Relaxed structures from a DFT study of amorphous Zr4Al3; melt-quenched

They can include metastable forms, forms that only their symmetry keeps from distorting, and reference structures, such as a clean host or a free molecule. Many lattices were held, and may come from another functional. Learned potentials proposed many of the starting structures, and made any amorphous part.

A cell of the glass (60 Al and 80 Zr atoms), relaxed in PBEsol with its volume free:
140
Lattice="14.0857 0 0 0 14.0857 0 0 0 14.0857" pbc="T T T"
Zr 6.746 7.671 0.035
Al 1.275 7.642 0.082
Zr 0.854 1.23 0.221
Al 3.76 8.96 0.315
Zr 13.886 5.12 0.405
Al 0.567 10.132 0.369
Al 2.211 3.68 0.471
Zr 5.689 13.804 0.726
Al 7.542 2.219 1.012
Al 11.458 6.495 0.963
Al 13.769 12.835 0.973
Zr 9.99 8.892 1.098
Zr 8.893 13.016 1.06
Zr 3.486 6.032 1.24
Zr 10.492 3.818 1.28
Al 8.82 6.136 1.256
Al 6.292 5.375 1.448
Zr 6.044 10.503 1.404
Zr 4.794 3.059 1.529
Zr 2.656 12.015 1.562
Al 3.041 0.851 2.126
Zr 11.851 0.441 2.27
Zr 13.464 2.626 2.347
Zr 13.018 8.453 2.309
Al 9.284 1.366 2.635
Al 1.083 6.411 2.59
Al 5.026 7.88 2.612
Al 0.204 11.015 2.738
Zr 11.496 11.535 2.654
Zr 2.24 8.991 2.815
Al 8.644 10.747 2.832
Zr 6.481 1.19 3.33
Zr 1.938 3.687 3.256
Zr 8.072 3.925 3.272
Zr 12.777 5.199 3.278
Zr 7.707 7.918 3.307
Al 6.758 12.551 3.3
Zr 0.702 13.753 3.458
Zr 10.147 6.023 3.839
Al 10.456 9.05 3.783
Al 11.028 2.944 3.922
Zr 5.115 4.937 4.068
Zr 4.782 10.322 4.145
Zr 9.527 13.145 4.273
Zr 4.047 13.399 4.287
Al 4.143 2.322 4.385
Al 2.116 11.337 4.465
Zr 3.124 6.662 4.558
Al 0.419 7.76 4.795
Al 12.447 13.112 5.072
Al 8.513 1.552 5.162
Zr 13.287 10.285 5.192
Al 1.971 1.322 5.286
Zr 13.518 2.265 5.395
Al 0.598 5.153 5.362
Zr 7.517 5.777 5.644
Zr 11.77 7.513 5.596
Zr 7.551 10.892 5.61
Zr 5.741 8.2 5.855
Al 12.121 4.705 5.99
Al 9.484 3.773 6.068
Al 8.829 8.191 6.066
Zr 10.301 10.699 6.096
Zr 6.432 13.807 6.078
Zr 6.316 2.928 6.204
Al 10.89 0.933 6.267
Zr 2.52 9.157 6.262
Zr 2.758 3.805 6.547
Zr 1.169 12.881 6.619
Al 4.035 1.317 6.873
Zr 4.728 11.197 6.909
Zr 4.93 5.585 7.221
Al 9.175 13.058 7.188
Al 2.227 6.51 7.276
Al 13.094 0.489 7.622
Zr 10.338 5.974 7.708
Al 0.137 4.026 7.836
Al 12.085 9.215 7.756
Al 0.306 10.317 7.78
Zr 13.497 6.868 7.918
Zr 12.017 11.957 7.935
Zr 8.722 1.75 8.07
Al 7.794 4.378 8.108
Zr 11.548 2.966 8.154
Al 6.991 9.753 8.199
Zr 1.474 1.604 8.32
Al 6.042 1.191 8.648
Zr 7.198 6.967 8.693
Zr 4.41 8.237 8.745
Zr 6.789 12.558 8.673
Zr 3.692 13.374 8.663
Zr 9.687 8.636 8.83
Al 2.553 10.691 8.919
Al 1.601 8.17 9.313
Zr 10.826 0.134 9.448
Zr 0.283 12.776 9.557
Zr 3.943 2.742 9.693
Zr 9.268 11.494 9.745
Zr 2.226 5.177 9.787
Al 12.661 4.805 9.938
Al 5.058 5.418 10.011
Al 13.169 1.558 10.163
Zr 5.039 10.842 10.247
Zr 9.414 5.227 10.323
Al 8.098 0.283 10.409
Al 11.63 7.253 10.44
Zr 13.362 9.639 10.372
Zr 6.971 3.2 10.573
Zr 7.6 9 10.903
Al 11.943 12.015 10.906
Al 2.842 12.328 11.087
Zr 1.638 0.74 11.181
Zr 5.114 0.168 11.273
Zr 10.467 2.406 11.278
Zr 0.204 6.75 11.356
Al 10.566 9.634 11.503
Al 6.995 6.24 11.605
Zr 4.158 7.469 11.739
Zr 0.437 3.453 11.887
Zr 2.132 9.599 11.884
Zr 6.961 12.247 12.19
Al 9.853 13.152 12.242
Zr 11.586 5.118 12.522
Zr 0.473 12.103 12.5
Zr 12.557 0.095 12.647
Al 3.286 2.366 12.626
Al 2.227 5.557 12.739
Zr 9.547 7.174 12.696
Al 5.66 9.685 12.704
Zr 4.9 4.827 12.845
Al 7.853 0.862 12.862
Al 5.822 2.278 13.092
Zr 8.19 4.168 13.223
Zr 12.692 8.319 13.178
Al 4.275 11.694 13.244
Zr 8.481 10.45 13.454
Al 3.047 13.894 13.455
Al 12.476 2.658 13.702
Zr 11.745 11.2 13.734
Al 10.19 1.312 13.979

A cell of the glass (60 Al and 80 Zr atoms), relaxed in PBEsol with its volume free:
140
Lattice="14.0669 0 0 0 14.0669 0 0 0 14.0669" pbc="T T T"
Al 9.673 11.834 0.033
Zr 13.9 13.274 0.037
Zr 3.183 0.129 0.137
Al 8.334 4.86 0.207
Al 4.337 5.865 0.172
Zr 2.319 7.945 0.189
Al 12.159 11.02 0.247
Al 6.258 13.405 0.324
Al 12.774 5.577 0.858
Zr 10.074 6.759 0.951
Zr 10.659 3.47 1.223
Zr 3.436 2.802 1.272
Zr 6.063 4.194 1.614
Zr 8.699 13.859 1.638
Al 12.678 1.451 1.67
Al 8.267 8.878 1.717
Al 1.109 1.351 1.751
Zr 4.505 11.775 1.826
Zr 2.236 5.152 1.887
Al 1.832 12.398 1.876
Zr 5.382 8.718 2.008
Al 11.576 13.027 2.006
Al 11.829 8.415 2.206
Zr 5.51 1.087 2.423
Al 2.399 9.857 2.503
Zr 10.273 10.57 2.547
Zr 13.666 10.638 2.53
Al 8.049 2.327 2.585
Al 7.369 6.598 2.599
Zr 0.305 7.368 2.625
Zr 7.231 11.462 2.844
Zr 13.681 3.896 2.945
Al 3.1 7.513 3.033
Al 13.964 13.343 3.104
Al 11.735 5.846 3.185
Zr 9.281 4.554 3.529
Al 4.221 4.181 3.75
Zr 2.73 0.123 3.811
Zr 10.588 1.384 3.775
Al 2.058 2.942 4.001
Al 9.51 12.82 4.067
Zr 9.942 7.638 4.29
Al 5.151 12.87 4.505
Zr 13.758 1.452 4.642
Al 12.248 9.369 4.646
Zr 7.47 0.547 4.735
Zr 7.284 8.949 4.73
Zr 4.439 9.881 4.72
Zr 1.646 11.621 4.715
Zr 6.715 3.65 4.798
Zr 5.044 6.674 4.773
Zr 1.852 5.815 4.854
Al 7.756 6.173 5.146
Zr 12.109 12.516 5.07
Zr 1.313 8.732 5.16
Zr 11.691 3.704 5.303
Al 9.675 10.496 5.343
Zr 4.698 1.637 5.455
Zr 12.934 6.607 5.724
Al 7.317 11.779 5.66
Al 9.164 2.496 6.036
Al 0.337 3.889 6.004
Al 1.958 1.654 6.321
Al 11.747 1.056 6.531
Al 3.416 13.161 6.553
Zr 3.495 4.148 6.715
Zr 9.336 13.593 6.827
Zr 9.761 5.186 6.945
Al 3.199 7.288 6.918
Zr 13.532 10.658 6.891
Zr 0.579 13.367 7.019
Al 5.672 8.367 7.113
Al 6.329 5.33 7.155
Zr 10.928 8.435 7.153
Al 5.29 11.099 7.254
Al 8.173 7.416 7.367
Zr 6.163 13.71 7.424
Zr 2.532 10.391 7.528
Al 10.887 11.302 7.491
Zr 6.828 2.494 7.834
Al 12.445 4.605 7.888
Zr 8.172 10.106 7.949
Zr 1.074 5.727 8.095
Zr 13.894 2.205 8.237
Zr 0.302 8.554 8.255
Zr 3.752 1.439 8.43
Zr 10.349 2.532 8.693
Zr 12.138 13.511 8.818
Al 8.243 0.366 9.264
Zr 4.494 5.459 9.278
Al 12.443 6.907 9.332
Al 4.781 9.543 9.321
Al 2.751 7.861 9.439
Zr 3.606 12.543 9.394
Zr 7.978 4.835 9.453
Al 9.552 12.173 9.532
Al 1.27 0.216 9.649
Al 2.09 3.376 9.67
Zr 9.614 7.604 9.728
Zr 0.329 11.431 9.7
Zr 11.637 9.793 9.848
Al 10.765 5 9.899
Zr 6.691 11.781 9.877
Zr 6.734 7.491 10.046
Al 5.837 0.373 10.312
Al 5.331 3.005 10.327
Zr 13.614 4.544 10.674
Al 12.379 2.051 10.794
Al 2.131 5.707 10.795
Al 10.282 0.62 10.855
Al 7.862 2.331 10.977
Zr 2.737 10.147 11.149
Al 3.434 0.892 11.319
Zr 0.44 7.904 11.252
Zr 8.662 10.043 11.262
Al 13.342 13.726 11.417
Al 5.845 9.638 11.683
Zr 4.18 7.318 11.816
Zr 11.172 12.067 11.767
Al 1.849 12.889 11.931
Al 8.867 6.443 12.132
Al 13.393 10.411 12.088
Zr 10.143 3.598 12.211
Zr 6.374 4.801 12.25
Zr 8.115 13.477 12.179
Zr 3.424 3.746 12.336
Zr 11.813 6.251 12.317
Zr 4.794 12.396 12.263
Zr 0.947 1.826 12.394
Zr 5.59 1.74 13.057
Zr 10.348 9.044 13.211
Zr 0.959 5.426 13.306
Al 12.811 3.38 13.374
Zr 11.093 0.63 13.587
Zr 6.763 7.48 13.693
Al 4.298 9.881 13.657
Zr 1.519 10.745 13.829
Zr 8.163 2.083 13.879
Zr 13.353 8.221 13.972
Zr 7.062 10.749 13.964

A cell of the glass (60 Al and 80 Zr atoms), relaxed in PBEsol with its volume free:
140
Lattice="14.0523 0 0 0 14.0523 0 0 0 14.0523" pbc="T T T"
Zr 7.712 1.503 0.007
Zr 7.02 8.595 0.044
Al 5.518 3.332 0.442
Al 9.15 13.052 0.471
Al 11.914 3.143 0.563
Zr 4.587 0.557 0.674
Zr 10.756 7.994 0.678
Zr 0.641 3.814 1.112
Al 7.67 4.355 1.142
Zr 1.962 9.869 1.114
Zr 2.158 6.325 1.189
Al 4.344 8.165 1.199
Al 10.392 5.3 1.262
Zr 1.864 1.235 1.365
Al 12.983 6.123 1.407
Zr 11.154 0.337 1.667
Zr 11.329 10.803 1.718
Zr 7.452 11.106 1.693
Zr 13.741 12.74 1.725
Al 2.806 12.637 2.173
Al 3.638 3.33 2.289
Al 8.333 6.771 2.261
Zr 13.539 8.654 2.414
Zr 5.435 5.82 2.466
Zr 9.663 2.9 2.567
Zr 4.413 10.437 2.818
Zr 8.141 0.173 2.86
Zr 13.207 1.7 2.924
Zr 6.327 2.188 2.903
Al 12.194 4.229 3.02
Al 6.487 8.581 2.991
Al 5.471 13.11 3.006
Zr 9.263 9.169 3.527
Zr 9.854 12.145 3.644
Al 2.922 5.353 3.675
Zr 11.055 6.768 3.686
Al 3.753 1.016 3.783
Zr 0.871 10.956 3.847
Al 7.5 4.482 3.893
Zr 2.492 8.163 3.903
Al 1.282 14.038 3.893
Zr 0.149 5.786 4.18
Zr 1.45 2.956 4.257
Al 10.649 1.028 4.359
Al 11.799 9.999 4.484
Zr 7.048 11.232 4.519
Zr 12.603 12.896 4.47
Zr 4.809 3.477 5.189
Al 4.769 6.374 5.242
Zr 7.543 6.917 5.157
Al 13.792 8.354 5.23
Zr 3.706 12.14 5.227
Zr 8.233 2.138 5.442
Zr 5.28 9.087 5.562
Zr 5.867 0.261 5.726
Zr 11.949 3.484 5.718
Al 9.536 4.962 5.697
Al 8.58 13.36 5.723
Al 13.791 1.215 5.847
Al 0.946 12.921 6.118
Al 2.508 5.331 6.19
Al 2.077 9.873 6.198
Al 8.16 9.267 6.448
Zr 2.762 0.992 6.516
Zr 10.951 7.992 6.531
Al 7.109 4.375 6.741
Zr 13.365 10.838 6.66
Zr 10.234 11.243 6.767
Zr 11.164 0.133 6.919
Al 13.221 5.923 6.984
Al 3.254 7.772 7.145
Zr 0.721 3.465 7.218
Zr 6.832 11.548 7.624
Al 4.171 10.468 7.688
Al 3.478 3.44 7.945
Al 4.39 13.099 7.918
Al 10.931 5.12 8.04
Zr 0.313 8.288 8.032
Al 8.22 0.343 8.051
Zr 9.374 2.882 8.096
Zr 5.12 5.815 8.086
Zr 5.922 2.076 8.225
Zr 8.357 6.584 8.15
Al 12.265 2.397 8.359
Zr 1.81 11.698 8.38
Zr 0.28 0.302 8.639
Al 11.835 9.801 8.634
Al 12.366 12.304 8.812
Zr 5.974 8.744 8.892
Zr 2.009 5.796 8.975
Zr 9.051 9.345 9.011
Al 9.01 12.198 9.272
Al 7.125 4.265 9.479
Zr 3.28 0.927 9.612
Zr 11.558 7.332 9.592
Zr 13.228 4.82 9.83
Zr 2.673 8.847 9.809
Zr 10.82 0.37 9.858
Al 1.478 3.167 9.981
Zr 6.338 13.534 10.151
Zr 4.272 11.35 10.372
Zr 13.955 10.412 10.461
Zr 4.323 3.938 10.646
Zr 9.501 5.312 10.651
Al 0.201 7.437 10.727
Zr 8.18 1.852 10.81
Al 4.071 6.623 10.794
Al 1.7 12.918 10.83
Al 13.227 1.635 10.856
Zr 10.935 3.169 10.898
Zr 6.863 6.718 10.957
Zr 10.952 11.179 11.064
Zr 7.269 10.679 11.258
Al 13.167 13.105 11.505
Zr 9.26 8.306 11.656
Al 5.126 8.858 11.794
Al 8.899 13.16 11.772
Zr 5.238 1.84 12.06
Zr 1.701 5.434 12.118
Al 11.98 8.717 12.08
Zr 1.812 1.493 12.224
Al 3.952 13.47 12.168
Al 7.063 4.114 12.283
Al 2.052 10.309 12.307
Al 13.607 3.517 12.495
Zr 11.778 5.776 12.715
Zr 10.753 1.076 12.809
Al 2.907 7.92 12.995
Al 9.54 3.636 13.33
Zr 6.549 12.865 13.28
Zr 5.095 6.006 13.436
Al 8.57 6.254 13.366
Zr 9.401 10.486 13.455
Al 3.139 3.564 13.62
Zr 0.132 7.81 13.552
Zr 13.406 10.585 13.601
Al 11.593 12.613 13.567
Zr 1.57 12.773 13.621
Zr 4.454 10.906 13.824
Al 13.504 0.986 13.933

A cell of the glass (90 Al and 120 Zr atoms), relaxed in PBEsol with the lattice free:
210
Lattice="-13.4927 4.6776 -0.0004 2.6974 4.6756 -16.0145 -8.0949 -14.0301 -5.3395" pbc="T T T"
Zr -5.396 -9.354 -19.967
Zr -13.492 -4.676 -19.967
Zr -8.096 -4.677 -19.966
Zr -8.095 -7.795 -18.687
Zr -16.19 -6.236 -18.687
Zr -10.793 -6.236 -18.686
Zr -5.396 -6.237 -18.685
Zr -16.192 -3.118 -18.686
Zr -10.795 -3.118 -18.685
Zr -5.398 -3.119 -18.684
Zr -13.493 -1.559 -18.685
Zr -8.096 -1.56 -18.683
Zr -13.494 1.559 -18.684
Zr -18.888 -4.676 -17.404
Zr -13.491 -4.677 -17.403
Zr -8.094 -4.677 -17.403
Zr -16.19 0 -17.402
Zr -10.793 0 -17.401
Zr -5.396 0 -17.401
Zr -13.492 4.677 -17.402
Al -8.095 -9.355 -16.017
Al -14.842 -7.015 -16.017
Al -12.143 -7.016 -16.017
Al -9.445 -7.016 -16.017
Al -6.747 -7.017 -16.016
Al -4.048 -7.016 -16.016
Al -16.191 -4.677 -16.017
Al -10.794 -4.678 -16.016
Al -5.398 -4.679 -16.015
Al -14.842 -2.34 -16.016
Al -12.144 -2.339 -16.015
Al -9.446 -2.34 -16.014
Al -6.747 -2.339 -16.014
Al -4.049 -2.34 -16.014
Al -1.35 -2.34 -16.014
Al -13.493 -0.001 -16.015
Al -8.096 -0.001 -16.013
Al -2.699 -0.002 -16.014
Al -12.144 2.337 -16.014
Al -9.445 2.338 -16.014
Al -6.747 2.338 -16.014
Al -4.048 2.338 -16.014
Al -1.349 2.337 -16.015
Al 1.35 2.338 -16.016
Al -10.794 4.676 -16.015
Al -5.397 4.676 -16.015
Al 0 4.676 -16.016
Al -9.445 7.015 -16.016
Al -6.746 7.016 -16.016
Zr -10.794 -9.354 -14.629
Zr -5.397 -9.354 -14.628
Zr -13.493 -4.677 -14.628
Zr -8.096 -4.678 -14.627
Zr -2.699 -4.678 -14.627
Zr -10.795 0 -14.626
Zr -5.398 -0.001 -14.626
Zr 0 -0.001 -14.627
Zr -8.095 4.677 -14.627
Zr -2.698 4.677 -14.628
Zr -8.095 -10.913 -13.349
Zr -13.493 -7.794 -13.348
Zr -8.097 -7.795 -13.348
Zr -16.191 -6.236 -13.348
Zr -10.794 -6.236 -13.348
Zr -5.398 -6.237 -13.347
Zr -16.193 -3.118 -13.347
Zr -10.796 -3.118 -13.346
Zr -5.399 -3.119 -13.346
Zr -13.493 -1.56 -13.346
Zr -8.096 -1.56 -13.346
Zr -2.699 -1.561 -13.346
Zr -13.494 1.559 -13.346
Zr -8.097 1.558 -13.346
Zr -2.699 1.558 -13.347
Zr -10.794 3.117 -13.346
Zr -5.396 3.117 -13.347
Zr 0.001 3.117 -13.347
Zr -10.794 6.236 -13.347
Zr -5.397 6.236 -13.347
Zr -10.793 -9.353 -12.066
Zr -5.396 -9.353 -12.065
Zr -13.492 -4.676 -12.064
Zr -8.095 -4.677 -12.064
Zr -2.698 -4.678 -12.063
Zr -10.794 0 -12.063
Zr -5.396 -0.001 -12.064
Zr -13.492 4.677 -12.065
Zr -8.094 4.677 -12.064
Zr -2.697 4.676 -12.065
Al -6.747 -11.692 -10.679
Al -13.493 -9.353 -10.679
Al -8.096 -9.354 -10.679
Al -17.541 -7.015 -10.679
Al -14.843 -7.014 -10.678
Al -12.144 -7.015 -10.678
Al -9.446 -7.015 -10.678
Al -6.748 -7.016 -10.677
Al -4.049 -7.016 -10.677
Al -16.192 -4.677 -10.678
Al -10.796 -4.677 -10.677
Al -5.399 -4.678 -10.677
Al -14.843 -2.339 -10.677
Al -12.145 -2.338 -10.676
Al -9.447 -2.339 -10.676
Al -6.748 -2.339 -10.676
Al -4.049 -2.34 -10.677
Al -1.351 -2.339 -10.677
Al -13.494 -0.001 -10.676
Al -8.097 -0.001 -10.677
Al -2.7 -0.002 -10.677
Al -12.145 2.338 -10.677
Al -9.446 2.339 -10.677
Al -6.747 2.337 -10.677
Al -4.049 2.338 -10.678
Al -1.35 2.337 -10.678
Al 1.349 2.338 -10.678
Al -10.795 4.676 -10.677
Al -5.398 4.676 -10.678
Al -9.446 7.015 -10.678
Zr -16.191 -9.352 -9.291
Zr -10.795 -9.353 -9.291
Zr -5.398 -9.353 -9.289
Zr -13.494 -4.676 -9.289
Zr -8.097 -4.677 -9.288
Zr -2.7 -4.678 -9.288
Zr -10.796 0 -9.288
Zr -5.399 -0.001 -9.289
Zr -0.001 -0.001 -9.289
Zr -8.097 4.677 -9.29
Zr -13.491 -10.912 -8.01
Zr -8.095 -10.912 -8.01
Zr -18.89 -7.793 -8.01
Zr -13.493 -7.793 -8.009
Zr -8.097 -7.794 -8.009
Zr -16.191 -6.235 -8.009
Zr -10.794 -6.235 -8.008
Zr -5.398 -6.236 -8.008
Zr -16.193 -3.117 -8.008
Zr -10.796 -3.117 -8.007
Zr -5.399 -3.118 -8.008
Zr -13.494 -1.559 -8.007
Zr -8.097 -1.559 -8.008
Zr -2.7 -1.56 -8.008
Zr -13.495 1.559 -8.008
Zr -8.097 1.559 -8.009
Zr -2.7 1.558 -8.009
Zr -10.795 3.118 -8.009
Zr -5.398 3.117 -8.009
Zr -10.795 6.236 -8.009
Zr -16.188 -9.351 -6.728
Zr -10.792 -9.352 -6.727
Zr -5.396 -9.353 -6.726
Zr -13.491 -4.675 -6.725
Zr -8.095 -4.676 -6.725
Zr -2.698 -4.677 -6.725
Zr -10.794 0.001 -6.725
Zr -5.397 0 -6.726
Zr 0 0 -6.726
Zr -8.095 4.678 -6.726
Al -12.142 -11.691 -5.341
Al -9.444 -11.692 -5.341
Al -6.745 -11.691 -5.34
Al -18.888 -9.352 -5.341
Al -13.491 -9.352 -5.34
Al -8.095 -9.353 -5.339
Al -17.54 -7.014 -5.34
Al -14.841 -7.013 -5.339
Al -12.143 -7.014 -5.339
Al -9.445 -7.014 -5.338
Al -6.747 -7.015 -5.338
Al -4.049 -7.015 -5.337
Al -16.191 -4.676 -5.338
Al -10.795 -4.676 -5.337
Al -5.398 -4.677 -5.338
Al -14.843 -2.338 -5.337
Al -12.144 -2.337 -5.337
Al -9.446 -2.338 -5.337
Al -6.748 -2.338 -5.338
Al -4.049 -2.339 -5.339
Al -1.35 -2.338 -5.339
Al -13.494 0 -5.338
Al -8.096 0 -5.338
Al -2.7 0 -5.34
Al -12.144 2.339 -5.339
Al -9.446 2.339 -5.339
Al -6.747 2.338 -5.34
Al -4.049 2.339 -5.34
Al -1.351 2.338 -5.34
Al -10.795 4.677 -5.339
Zr -5.397 -9.353 -3.95
Zr -10.795 0.001 -3.95
Zr -5.398 0.001 -3.951
Zr -0.001 0 -3.951
Zr -13.493 -4.676 -3.95
Zr -8.096 -4.676 -3.949
Zr -2.699 -4.677 -3.95
Zr -5.397 -6.236 -2.669
Zr -10.794 -3.117 -2.669
Zr -5.398 -3.117 -2.669
Zr -13.492 -1.558 -2.669
Zr -8.095 -1.559 -2.669
Zr -2.698 -1.559 -2.671
Zr -13.493 1.56 -2.67
Zr -8.096 1.56 -2.671
Zr -2.699 1.56 -2.671
Zr -10.793 3.119 -2.671
Zr -10.792 0.001 -1.387
Zr -5.394 0.001 -1.388
Zr -13.49 4.679 -1.389
Al -6.745 2.339 -0.001
